Relaxed structures: Si0.90625Sn0.09375/Ge on Si0.21875Ge0.78125(110)

Each layer is strained to the substrate's lattice, and an alloy is one quasirandom cell.

Bulk Si0.90625Sn0.09375, strained in its (110) plane (29 Si and 3 Sn atoms), relaxed in r2SCAN+rVV10:
32
Lattice="7.9224 0 0 0 11.204 0 0 0 7.7807" pbc="T T T"
Si 3.982 0.021 0.994
Si 7.914 0.045 1.016
Si 1.96 4.176 0.993
Si 5.953 4.153 1.01
Si -0.001 5.541 0.997
Si 5.969 9.822 1.007
Si 3.952 5.444 1.103
Si 1.972 9.935 1.102
Si 5.939 8.289 2.811
Si 3.963 1.461 2.899
Si 7.921 1.465 2.899
Si 1.96 2.795 2.897
Si 5.959 2.771 2.916
Si 0.013 6.983 2.899
Si 3.941 6.97 2.894
Si 1.978 8.41 2.91
Si 3.97 5.472 4.727
Si 1.968 9.948 4.721
Si 0.094 0.149 4.826
Si 3.872 0.123 4.843
Si 1.96 4.177 4.841
Si 5.952 4.155 4.823
Si 7.899 5.568 4.842
Sn 5.961 9.832 4.848
Si 0.019 1.437 6.828
Si 3.941 1.435 6.827
Si 1.98 2.821 6.828
Si 5.94 2.795 6.807
Sn 4.047 6.891 6.822
Si 7.842 6.88 6.831
Sn 1.872 8.504 6.799
Si 6.068 8.389 6.934

A superlattice of the two layers (64 Ge, 58 Si and 6 Sn atoms), relaxed in r2SCAN:
128
Lattice="7.9224 0 0 0 11.204 0 0 0 31.6061" pbc="T T T"
Si 1.981 4.238 0.991
Si 5.937 4.252 1.017
Si 0.011 5.573 1.016
Si 3.945 5.579 0.975
Si 1.981 9.814 1.002
Si 5.935 9.81 1.001
Si 3.956 11.166 1.045
Si 7.921 11.152 1.028
Si 0.009 1.47 2.843
Si 5.937 8.276 2.794
Si 3.947 1.467 2.888
Si 1.968 2.821 2.872
Si 5.948 2.783 2.868
Si 0.015 6.985 2.916
Si 3.936 6.978 2.866
Si 1.976 8.397 2.89
Si 3.972 5.452 4.679
Si 1.961 9.973 4.673
Si 3.869 0.138 4.828
Si 0.092 0.18 4.791
Si 5.954 4.136 4.798
Si 1.955 4.174 4.827
Si 7.893 5.558 4.834
Sn 5.964 9.852 4.809
Sn 1.868 8.509 6.747
Si 0.019 1.444 6.803
Si 3.939 1.439 6.81
Si 1.979 2.824 6.809
Si 5.937 2.794 6.786
Sn 4.048 6.895 6.766
Si 7.837 6.884 6.805
Si 6.068 8.399 6.896
Si 3.979 0.021 8.742
Si 1.961 4.187 8.743
Si 7.92 5.547 8.749
Si 7.914 0.044 8.76
Si 5.951 4.162 8.755
Si 3.952 5.458 8.842
Si 5.967 9.826 8.756
Si 1.971 9.933 8.842
Si 3.962 1.462 10.637
Si 7.92 1.467 10.637
Si 1.961 2.798 10.639
Si 0.012 6.992 10.641
Si 3.943 6.98 10.639
Si 5.939 8.297 10.565
Si 5.957 2.773 10.653
Si 1.977 8.412 10.654
Si 5.951 4.167 12.548
Si 3.971 5.477 12.471
Si 1.967 9.949 12.468
Si 0.096 0.145 12.559
Si 3.869 0.119 12.572
Si 1.961 4.192 12.57
Si 7.899 5.568 12.567
Sn 5.961 9.835 12.611
Si 0.026 1.471 14.525
Si 3.938 1.463 14.518
Si 1.984 2.829 14.535
Si 5.94 2.784 14.501
Si 7.843 6.885 14.541
Sn 1.87 8.493 14.543
Sn 4.044 6.89 14.576
Si 6.07 8.364 14.683
Ge 3.991 0.063 16.505
Ge 7.91 0.113 16.549
Ge 7.91 5.568 16.54
Ge 1.957 4.13 16.561
Ge 5.962 4.092 16.552
Ge 5.978 9.816 16.573
Ge 3.968 5.467 16.702
Ge 1.968 9.924 16.672
Ge 7.921 6.993 18.545
Ge 3.982 1.389 18.571
Ge 7.91 1.386 18.625
Ge 1.973 2.772 18.589
Ge 5.956 2.797 18.616
Ge 3.969 6.993 18.602
Ge 1.982 8.417 18.593
Ge 5.947 8.423 18.585
Ge 1.988 4.196 20.581
Ge 5.941 4.219 20.598
Ge 0.009 5.618 20.577
Ge 3.958 5.626 20.623
Ge 1.988 9.772 20.622
Ge 5.94 9.779 20.613
Ge 0.004 11.177 20.609
Ge 3.963 11.196 20.584
Ge 0.002 1.39 22.603
Ge 3.963 1.392 22.594
Ge 1.982 2.805 22.597
Ge 5.945 2.808 22.6
Ge 0.005 6.991 22.605
Ge 3.96 6.992 22.638
Ge 1.984 8.403 22.635
Ge 5.942 8.397 22.62
Ge 0 0.008 24.622
Ge 3.964 0.008 24.617
Ge 1.981 4.186 24.616
Ge 5.944 4.187 24.621
Ge 0.002 5.6 24.617
Ge 3.962 5.595 24.632
Ge 1.981 9.801 24.631
Ge 5.944 9.796 24.619
Ge 0 1.394 26.633
Ge 3.961 1.394 26.633
Ge 1.979 2.804 26.63
Ge 5.943 2.804 26.635
Ge 0.001 6.989 26.632
Ge 3.96 6.989 26.632
Ge 1.981 8.407 26.634
Ge 5.941 8.402 26.622
Ge 3.963 0.009 28.648
Ge 7.919 0.009 28.644
Ge 3.96 5.603 28.64
Ge 1.979 9.797 28.639
Ge 5.941 9.794 28.624
Ge 1.979 4.181 28.65
Ge 5.942 4.185 28.651
Ge 0 5.607 28.653
Ge 3.962 6.991 30.647
Ge 5.939 8.431 30.644
Ge 3.965 1.369 30.69
Ge 7.914 1.366 30.683
Ge 1.977 2.798 30.675
Ge 5.941 2.818 30.686
Ge 7.918 6.991 30.676
Ge 1.98 8.423 30.655
